Relaxed structures from a DFT study of Sn on Ga's site at the threading screw (c-type) dislocation in GaN (P63mc)

They can include metastable forms and reference structures, such as a clean host or a free molecule. Learned potentials proposed many of the starting structures, and made any amorphous part.

The defect in the dipole's cell (Ga335N336Sn, charge +1), relaxed in r2SCAN:
672
Lattice="17.5781 -19.2567 2.5678 20.6375 19.2567 -2.5087 0 0 10.3674" pbc="T T T"
N 15.381 13.301 -1.391
N 16.968 10.535 -1.338
N 23.312 10.563 -1.304
N 24.894 13.329 -1.293
N 20.139 10.553 -1.243
N 18.546 13.314 -1.189
N 21.721 13.324 -1.161
N 23.29 16.093 -0.991
Ga 13.754 8.699 -0.917
Ga 26.518 8.728 -0.89
N 20.114 16.084 -0.947
Ga 15.349 11.453 -0.799
Ga 15.346 5.95 -0.658
Ga 24.919 5.988 -0.678
Ga 16.943 8.704 -0.683
Ga 23.327 8.728 -0.668
Ga 24.922 11.476 -0.733
Ga 20.135 8.718 -0.597
Ga 18.536 11.46 -0.618
Ga 21.73 11.47 -0.597
Ga 16.935 14.209 -0.572
Ga 18.541 5.965 -0.508
Ga 21.731 5.98 -0.511
Ga 20.126 14.212 -0.46
Ga 23.319 14.221 -0.51
N 4.248 3.237 -0.251
Ga 16.953 3.216 -0.326
Ga 20.143 3.228 -0.276
Ga 23.323 3.247 -0.342
Ga 18.515 16.954 -0.239
Ga 21.702 16.962 -0.225
Ga 12.196 0.465 0.019
Ga 15.384 0.472 -0.007
Ga 18.568 0.476 0.007
Ga 21.739 0.489 0.017
Ga 24.881 0.521 -0.004
N 32.808 3.206 0.001
N 7.495 3.229 0.057
N 9.262 0.388 0.232
Ga 2.633 2.282 0.231
Ga 17.007 -2.276 0.326
Ga 23.39 -2.254 0.387
Ga 5.83 2.281 0.352
Ga 34.454 2.253 0.383
N 28.252 -3.167 0.488
Ga 13.82 -2.275 0.482
N 9.053 5.949 0.501
N 31.227 5.961 0.472
Ga 26.569 -2.232 0.621
Ga 31.251 2.232 0.642
N 29.58 3.203 0.64
N 10.622 8.704 0.695
N 29.654 8.728 0.732
Ga 24.99 -5.009 0.787
N 8.946 -3.144 0.773
N 10.739 3.213 0.806
Ga 32.864 5.008 0.847
N 7.428 -5.925 0.916
Ga 12.235 -5.018 0.907
Ga 10.63 -2.24 0.935
Ga 9.052 2.383 0.87
Ga 7.398 5.028 0.871
N 28.064 5.962 0.927
N 12.223 5.944 0.971
N 13.794 8.697 1.038
Ga 10.64 -7.769 1.139
Ga 26.579 -7.779 1.082
N 31.38 -3.165 1.148
Ga 8.993 7.777 1.149
N 26.484 8.73 1.065
Ga 28.158 -4.996 1.189
N 15.393 11.441 1.153
N 24.898 11.496 1.222
N 5.811 -3.164 1.314
N 26.494 3.175 1.339
Ga 29.709 5.014 1.309
N 15.372 5.92 1.298
N 24.902 5.956 1.277
N 16.965 8.688 1.271
N 23.313 8.722 1.286
N 18.554 11.466 1.335
Ga 29.746 -7.788 1.446
Ga 9.057 -4.983 1.36
N 13.8 3.136 1.438
Ga 10.586 5.022 1.389
N 18.552 5.934 1.446
N 21.729 5.949 1.443
N 20.138 8.708 1.356
N 21.725 11.481 1.356
N 16.977 14.227 1.382
N 23.308 14.253 1.444
Ga 7.471 -7.77 1.495
N 34.517 -3.169 1.519
Ga 29.738 -2.202 1.538
Ga 12.168 7.786 1.536
Ga 28.11 7.799 1.542
N 20.138 14.237 1.494
N 16.972 3.166 1.631
N 23.331 3.184 1.615
Ga 13.761 10.536 1.646
Ga 31.331 -5.034 1.684
N 7.162 -0.371 1.661
N 28.247 0.358 1.723
N 20.153 3.18 1.68
Ga 26.519 10.564 1.713
N 18.547 16.993 1.714
N 21.712 17.001 1.729
Ga 5.872 -5.031 1.783
N 4.162 -0.391 1.805
Ga 28.125 2.295 1.84
Ga 26.527 5.056 1.814
Ga 15.349 7.782 1.839
Ga 24.928 7.811 1.846
Ga 15.372 13.255 1.841
Ga 7.393 -2.253 1.887
N 1.021 -0.41 1.853
N 32.872 -0.375 1.87
N 36.064 -0.412 1.922
N 15.413 0.395 1.948
Ga 13.754 5.027 1.868
Ga 16.952 10.527 1.892
Ga 23.332 10.56 1.925
Ga 24.926 13.317 1.935
N 12.25 0.289 1.974
N 18.589 0.419 1.962
N 21.775 0.427 1.974
N 24.978 0.416 1.959
Ga 18.545 7.791 1.997
Ga 21.737 7.806 2.001
Ga 20.139 10.547 1.987
Ga 18.543 13.287 2.041
N 29.536 -0.282 2.053
Ga 12.231 2.219 2.054
Ga 16.95 5.043 2.098
Ga 23.336 5.062 2.084
Ga 21.732 13.302 2.068
Ga 4.246 -2.281 2.187
Ga 32.902 -2.294 2.153
N 2.619 2.349 2.187
Ga 20.145 5.053 2.163
Ga 23.32 16.055 2.236
N 15.395 -16.035 2.305
N 18.609 -16.026 2.251
N 17.017 -2.335 2.28
N 20.21 -2.324 2.264
N 23.416 -2.318 2.346
Ga 8.804 0.343 2.307
Ga 15.381 2.29 2.317
Ga 24.939 2.317 2.284
N 34.441 2.338 2.342
N 5.806 2.378 2.301
Ga 20.126 16.04 2.281
N 13.835 -2.36 2.433
Ga 18.564 2.304 2.398
Ga 21.751 2.313 2.397
N 16.999 -13.296 2.504
N 20.212 -13.29 2.512
N 18.614 -5.068 2.488
N 21.816 -5.058 2.537
N 18.608 -10.556 2.635
N 20.218 -7.802 2.646
N 15.416 -5.077 2.584
N 26.65 -2.336 2.599
Ga 2.599 0.456 2.588
Ga 5.716 0.47 2.583
N 31.229 2.421 2.633
N 13.787 -13.297 2.653
N 23.426 -13.291 2.691
N 15.399 -10.557 2.685
N 21.818 -10.547 2.686
N 17.006 -7.81 2.658
N 25.015 -5.046 2.742
Ga 17.005 -0.447 2.701
Ga 20.184 -0.438 2.705
Ga 23.374 -0.425 2.733
Ga 34.477 0.436 2.689
Ga 37.652 0.446 2.667
Ga 31.361 0.542 2.69
Ga 17.013 -16.982 2.802
N 13.806 -7.816 2.794
N 23.42 -7.797 2.757
Ga 13.844 -0.455 2.752
Ga 26.581 -0.423 2.757
N 8.965 2.27 2.826
N 7.424 5.059 2.825
N 32.845 5.074 2.803
N 25.019 -10.55 2.917
N 12.197 -10.542 2.908
N 12.229 -5.091 2.858
N 10.677 -2.422 2.895
N 26.608 -7.796 3.037
Ga 18.617 -3.19 2.981
Ga 21.809 -3.179 3.017
Ga 4.204 3.203 2.974
Ga 15.41 -14.24 3.124
Ga 18.606 -14.232 3.061
Ga 21.799 -14.23 3.146
N 10.605 -7.772 3.095
N 28.206 -5.06 3.147
Ga 15.44 -3.201 3.067
Ga 10.716 -0.535 3.105
N 9.035 7.767 3.107
Ga 17.002 -11.488 3.24
Ga 20.215 -11.48 3.243
Ga 17.024 -5.943 3.207
Ga 20.214 -5.932 3.187
Ga 25.008 -3.16 3.192
Ga 32.87 3.192 3.223
Ga 15.411 -8.728 3.342
Ga 18.614 -8.713 3.267
Ga 21.817 -8.712 3.325
Ga 23.401 -5.936 3.313
N 9.007 -4.992 3.321
Ga 7.379 3.177 3.269
N 29.63 5.032 3.269
Ga 13.817 -11.481 3.387
Ga 23.394 -11.473 3.403
N 29.789 -7.798 3.403
Ga 13.846 -5.972 3.382
Ga 12.298 -3.238 3.362
N 10.629 4.971 3.351
Ga 24.988 -8.712 3.538
N 7.43 -7.755 3.452
N 29.935 -2.482 3.481
N 12.207 7.752 3.494
N 28.066 7.795 3.498
Ga 12.227 -8.709 3.567
Ga 26.566 -5.948 3.607
N 31.419 -5.087 3.633
N 13.794 10.529 3.602
Ga 10.643 -11.474 3.678
Ga 10.649 -5.934 3.723
N 5.843 -4.98 3.74
Ga 28.198 -3.231 3.712
Ga 8.984 5.924 3.725
Ga 31.285 5.941 3.697
N 26.485 10.564 3.669
N 7.427 -2.172 3.846
N 27.954 2.253 3.795
N 13.797 4.986 3.825
N 26.46 5.043 3.768
N 15.379 7.764 3.794
N 24.894 7.803 3.8
N 16.968 10.535 3.845
N 15.381 13.301 3.793
Ga 9.056 -8.698 3.898
Ga 28.158 -8.714 3.869
Ga 29.626 3.21 3.877
N 18.554 7.78 3.95
Ga 10.579 8.7 3.922
N 20.139 10.553 3.941
N 23.312 10.563 3.879
N 24.894 13.329 3.891
Ga 29.754 -5.968 4.034
Ga 9.076 -3.166 3.978
N 12.243 2.177 3.998
Ga 10.567 3.138 3.998
N 23.304 5.04 4.037
N 21.724 7.796 3.953
Ga 29.696 8.718 3.959
N 18.546 13.314 3.995
N 21.721 13.325 4.023
Ga 7.473 -5.931 4.144
N 32.987 -2.266 4.101
N 4.253 -2.233 4.142
Ga 29.727 -0.703 4.128
N 16.968 5.012 4.052
N 20.139 5.028 4.116
N 24.872 2.285 4.235
Ga 12.157 5.932 4.198
Ga 28.103 5.971 4.156
N 20.114 16.085 4.237
N 23.29 16.093 4.192
N 15.384 2.248 4.271
Ga 13.754 8.699 4.267
Ga 26.518 8.728 4.294
Ga 31.393 -3.307 4.399
N 18.559 2.266 4.352
N 21.727 2.277 4.351
Ga 15.349 11.453 4.384
Ga 5.893 -3.177 4.538
N 2.643 0.498 4.541
N 5.848 0.532 4.515
Ga 15.346 5.951 4.525
Ga 24.92 5.988 4.506
Ga 16.943 8.704 4.501
Ga 23.327 8.728 4.516
Ga 24.922 11.476 4.45
N 31.306 0.41 4.646
N 34.491 0.478 4.643
N 37.67 0.488 4.621
Ga 26.503 3.256 4.566
Ga 20.135 8.719 4.586
Ga 18.536 11.46 4.566
Ga 21.73 11.471 4.586
Ga 16.935 14.209 4.612
Ga 34.522 -3.231 4.746
N 13.776 -0.505 4.708
N 16.978 -0.488 4.655
N 20.159 -0.479 4.658
N 23.316 -0.474 4.686
N 26.401 -0.476 4.716
Ga 13.744 3.201 4.66
Ga 18.541 5.965 4.675
Ga 21.731 5.98 4.672
Ga 20.126 14.212 4.724
Ga 23.319 14.221 4.674
N 17.004 -16.92 4.758
Ga 23.323 3.247 4.842
N 18.602 -3.221 4.937
Ga 7.506 -0.406 4.9
Ga 28.01 0.512 4.926
N 4.25 3.231 4.932
Ga 16.953 3.216 4.858
Ga 20.143 3.229 4.908
Ga 18.515 16.955 4.944
N 18.604 -14.179 5.015
N 15.392 -3.225 5.023
N 21.81 -3.214 4.973
Ga 4.257 -0.453 5.038
Ga 21.702 16.962 4.959
N 15.4 -14.188 5.079
N 21.805 -14.171 5.1
N 20.217 -5.946 5.139
Ga 1.054 -0.466 5.082
Ga 32.889 -0.508 5.082
Ga 36.082 -0.48 5.148
N 10.464 -0.405 5.086
N 16.996 -11.454 5.192
N 20.219 -11.448 5.194
N 18.611 -8.702 5.243
N 17.004 -5.951 5.16
N 25.022 -3.212 5.153
Ga 12.195 0.466 5.202
Ga 15.383 0.472 5.176
Ga 18.568 0.476 5.19
Ga 21.739 0.489 5.2
Ga 24.881 0.521 5.179
N 7.495 3.228 5.241
N 32.807 3.205 5.184
N 13.801 -11.447 5.343
N 15.393 -8.71 5.295
N 21.83 -8.706 5.278
N 13.795 -5.962 5.34
N 23.425 -5.958 5.27
N 12.166 -3.204 5.326
N 23.414 -11.449 5.359
N 9.262 0.387 5.415
Ga 2.633 2.278 5.415
Ga 15.411 -16.071 5.53
Ga 18.6 -16.061 5.478
N 12.193 -8.704 5.524
N 25.024 -8.716 5.494
Ga 17.006 -2.274 5.507
Ga 20.199 -2.268 5.491
Ga 5.832 2.277 5.536
N 10.604 -11.466 5.635
N 26.625 -5.954 5.567
Ga 23.391 -2.253 5.569
Ga 34.452 2.249 5.566
Ga 17.005 -13.322 5.729
Ga 20.199 -13.314 5.738
N 10.588 -5.935 5.683
Ga 18.612 -5.02 5.717
N 28.252 -3.167 5.671
Ga 13.819 -2.274 5.663
N 9.053 5.949 5.684
N 31.227 5.96 5.655
Ga 18.607 -10.578 5.79
N 28.203 -8.727 5.826
Ga 16.989 -7.773 5.814
Ga 20.235 -7.767 5.8
Ga 15.413 -5.022 5.812
Ga 21.813 -5.011 5.763
Ga 26.569 -2.231 5.804
Ga 31.25 2.231 5.826
N 29.58 3.203 5.824
Ga 13.825 -13.31 5.878
Ga 23.382 -13.307 5.916
Ga 15.413 -10.554 5.913
Ga 21.803 -10.546 5.914
N 9.016 -8.701 5.854
N 10.623 8.704 5.879
N 29.653 8.729 5.916
Ga 13.815 -7.787 6.021
Ga 23.41 -7.779 5.983
N 29.795 -5.952 5.991
Ga 24.991 -5.009 5.969
N 8.946 -3.144 5.957
N 10.739 3.213 5.989
Ga 32.862 5.006 6.031
Ga 24.988 -10.553 6.143
Ga 12.229 -10.548 6.134
N 7.428 -5.925 6.1
Ga 12.234 -5.018 6.089
Ga 10.63 -2.24 6.119
Ga 9.052 2.382 6.053
Ga 7.4 5.026 6.055
N 28.064 5.962 6.111
N 12.223 5.944 6.154
N 13.795 8.697 6.222
N 26.484 8.73 6.249
Ga 10.639 -7.769 6.321
Ga 26.58 -7.779 6.263
N 31.38 -3.165 6.332
Ga 8.994 7.776 6.333
N 15.394 11.442 6.337
Ga 28.158 -4.996 6.372
N 24.897 11.497 6.405
Ga 9.057 -4.982 6.543
N 5.812 -3.163 6.497
N 26.494 3.175 6.523
Ga 29.708 5.013 6.492
N 15.373 5.92 6.482
N 24.902 5.956 6.461
N 16.965 8.688 6.454
N 20.138 8.708 6.54
N 23.313 8.722 6.47
N 18.554 11.466 6.519
N 21.725 11.481 6.54
Ga 29.746 -7.788 6.629
N 13.8 3.137 6.621
Ga 10.586 5.022 6.573
N 18.552 5.934 6.63
N 21.729 5.949 6.627
N 16.977 14.227 6.566
N 23.307 14.253 6.628
Ga 7.471 -7.77 6.679
N 34.517 -3.169 6.703
Ga 29.738 -2.201 6.722
Ga 12.169 7.786 6.72
Ga 28.11 7.799 6.725
N 20.138 14.238 6.677
N 7.161 -0.37 6.845
N 16.972 3.166 6.815
N 23.332 3.185 6.799
Ga 13.762 10.536 6.83
Ga 31.331 -5.034 6.868
N 28.247 0.359 6.906
N 20.153 3.18 6.864
Ga 26.518 10.564 6.897
N 18.547 16.994 6.897
N 21.712 17.002 6.913
Ga 5.872 -5.031 6.966
N 1.021 -0.409 7.037
N 4.162 -0.39 6.988
Ga 28.125 2.295 7.024
Ga 26.527 5.056 6.997
Ga 15.349 7.782 7.023
Ga 24.928 7.811 7.03
Ga 15.372 13.256 7.024
Ga 7.392 -2.252 7.071
N 32.872 -0.374 7.054
N 36.064 -0.411 7.106
N 15.413 0.396 7.132
N 18.589 0.419 7.146
N 24.979 0.418 7.143
Ga 13.754 5.028 7.051
Ga 16.953 10.527 7.076
Ga 23.331 10.56 7.109
Ga 24.926 13.318 7.119
N 29.536 -0.281 7.236
N 12.248 0.291 7.157
N 21.776 0.427 7.158
Ga 12.23 2.221 7.237
Ga 18.545 7.792 7.181
Ga 21.737 7.806 7.184
Ga 20.139 10.547 7.171
Ga 18.543 13.287 7.225
Ga 32.902 -2.294 7.337
Ga 16.951 5.043 7.281
Ga 20.145 5.054 7.347
Ga 23.336 5.062 7.268
Ga 21.732 13.302 7.252
N 18.609 -16.031 7.434
Ga 4.246 -2.281 7.371
N 20.211 -2.323 7.448
N 2.619 2.351 7.371
Ga 23.32 16.056 7.419
N 15.393 -16.041 7.488
N 17.016 -2.335 7.463
N 23.42 -2.314 7.528
Ga 8.803 0.344 7.492
Ga 15.381 2.291 7.501
Ga 24.939 2.319 7.468
N 34.442 2.34 7.526
N 5.806 2.379 7.485
Ga 20.126 16.04 7.464
N 13.83 -2.355 7.615
Ga 18.564 2.304 7.582
Ga 21.751 2.314 7.581
N 16.994 -13.314 7.685
N 20.217 -13.308 7.693
N 18.614 -5.071 7.675
N 21.83 -5.045 7.719
N 13.787 -13.299 7.836
N 18.608 -10.644 7.763
N 16.927 -7.767 7.788
N 20.298 -7.759 7.774
N 15.402 -5.064 7.767
N 26.652 -2.335 7.783
Ga 2.599 0.457 7.773
Ga 5.715 0.471 7.768
N 31.229 2.421 7.817
N 23.426 -13.292 7.874
N 15.403 -10.556 7.872
N 21.814 -10.545 7.873
N 23.438 -7.792 7.939
N 25.02 -5.043 7.925
Ga 13.842 -0.451 7.936
Ga 17.005 -0.445 7.884
Ga 20.184 -0.437 7.888
Ga 23.376 -0.422 7.917
Ga 26.582 -0.422 7.94
Ga 34.477 0.436 7.874
Ga 37.652 0.447 7.851
Ga 31.362 0.542 7.874
Ga 17.012 -16.985 7.985
N 13.789 -7.811 7.977
N 12.225 -5.088 8.041
N 8.965 2.271 8.009
N 7.424 5.06 8.009
N 32.845 5.075 7.987
N 12.196 -10.541 8.091
N 25.02 -10.55 8.1
N 10.675 -2.421 8.079
Ga 18.606 -14.243 8.244
N 26.614 -7.795 8.22
Ga 18.617 -3.184 8.164
Ga 21.815 -3.168 8.201
Ga 4.204 3.205 8.16
Ga 15.404 -14.252 8.308
Ga 21.805 -14.242 8.331
N 10.599 -7.771 8.279
N 28.208 -5.059 8.331
Ga 15.434 -3.19 8.251
Ga 10.715 -0.533 8.289
N 9.035 7.767 8.291
Ga 16.98 -11.526 8.429
Ga 20.237 -11.519 8.433
Sn 18.616 -8.713 8.434
Ga 17.003 -5.905 8.396
Ga 20.235 -5.894 8.375
Ga 25.011 -3.158 8.376
Ga 32.87 3.192 8.407
Ga 15.368 -8.73 8.537
Ga 21.861 -8.712 8.519
Ga 23.409 -5.931 8.499
N 9.005 -4.99 8.504
Ga 12.296 -3.236 8.546
Ga 7.379 3.177 8.454
N 10.629 4.971 8.535
N 29.63 5.032 8.453
Ga 13.811 -11.485 8.571
Ga 23.4 -11.477 8.587
N 7.428 -7.754 8.636
N 29.792 -7.798 8.586
Ga 13.837 -5.967 8.568
Ga 25 -8.712 8.724
N 29.936 -2.481 8.665
N 12.207 7.752 8.678
N 28.066 7.795 8.682
Ga 12.215 -8.709 8.753
Ga 26.569 -5.947 8.792
N 31.42 -5.087 8.817
N 13.794 10.529 8.786
Ga 10.641 -11.475 8.862
Ga 10.645 -5.933 8.907
N 5.842 -4.98 8.924
Ga 28.199 -3.231 8.896
Ga 8.984 5.924 8.909
Ga 31.285 5.941 8.881
N 26.485 10.564 8.853
N 7.426 -2.171 9.03
N 27.954 2.253 8.979
N 13.798 4.985 9.009
N 26.46 5.043 8.952
N 15.379 7.764 8.978
N 24.894 7.803 8.984
Ga 9.053 -8.698 9.082
Ga 28.162 -8.714 9.053
Ga 29.626 3.21 9.061
N 18.554 7.78 9.133
N 21.724 7.796 9.137
Ga 10.579 8.7 9.106
Ga 29.697 8.718 9.143
Ga 29.756 -5.968 9.218
Ga 9.075 -3.164 9.162
N 12.243 2.176 9.182
Ga 10.567 3.138 9.182
N 16.968 5.012 9.235
N 23.304 5.04 9.22
Ga 7.472 -5.931 9.327
N 32.987 -2.265 9.285
N 4.252 -2.232 9.326
Ga 29.727 -0.703 9.312
N 20.139 5.028 9.3
Ga 28.103 5.971 9.34
N 24.871 2.285 9.419
Ga 12.157 5.932 9.382
N 15.384 2.247 9.455
N 18.559 2.266 9.535
N 21.726 2.277 9.534
Ga 31.394 -3.306 9.583
Ga 5.893 -3.176 9.722
N 2.642 0.5 9.725
N 5.847 0.534 9.699
N 16.978 -0.489 9.839
N 20.159 -0.48 9.842
N 31.307 0.411 9.83
N 34.492 0.48 9.827
N 37.67 0.49 9.805
Ga 13.744 3.201 9.844
Ga 26.503 3.256 9.75
N 17.004 -16.919 9.942
Ga 34.523 -3.23 9.93
N 13.777 -0.506 9.892
N 23.315 -0.475 9.87
N 26.401 -0.476 9.9
N 18.601 -3.225 10.118
Ga 7.505 -0.405 10.084
Ga 28.01 0.512 10.11
N 18.604 -14.177 10.198
N 15.393 -3.228 10.207
N 21.808 -3.217 10.158
Ga 4.256 -0.452 10.222
N 15.401 -14.185 10.264
N 21.804 -14.169 10.284
N 17.006 -5.967 10.346
N 20.215 -5.962 10.326
N 25.021 -3.212 10.337
Ga 1.054 -0.465 10.265
Ga 32.89 -0.507 10.266
Ga 36.083 -0.479 10.332
N 10.464 -0.404 10.269
N 17.007 -11.446 10.379
N 20.208 -11.44 10.382
N 13.802 -11.446 10.525
N 23.414 -11.449 10.54
N 15.402 -8.706 10.485
N 18.612 -8.704 10.489
N 21.82 -8.702 10.468
N 13.795 -5.962 10.523
N 23.425 -5.959 10.454
N 12.167 -3.204 10.51
Ga 15.412 -16.07 10.716
Ga 18.6 -16.06 10.663
N 12.194 -8.704 10.708
N 25.024 -8.716 10.679
Ga 20.198 -2.27 10.676
N 10.605 -11.466 10.819
N 26.625 -5.954 10.751
Ga 17.007 -13.321 10.919
Ga 20.197 -13.313 10.927
N 10.588 -5.934 10.867
Ga 18.612 -5.023 10.904
N 9.016 -8.7 11.038
N 28.203 -8.727 11.01
Ga 15.415 -5.026 11.001
Ga 21.812 -5.014 10.952
Ga 13.825 -13.31 11.064
Ga 23.382 -13.306 11.102
Ga 15.414 -10.555 11.101
Ga 18.607 -10.588 11.063
Ga 21.803 -10.548 11.102
Ga 16.983 -7.77 11.086
Ga 20.242 -7.764 11.074
Ga 13.815 -7.787 11.211
Ga 23.41 -7.778 11.172
N 29.795 -5.952 11.175
Ga 24.988 -10.554 11.329
Ga 12.23 -10.549 11.319
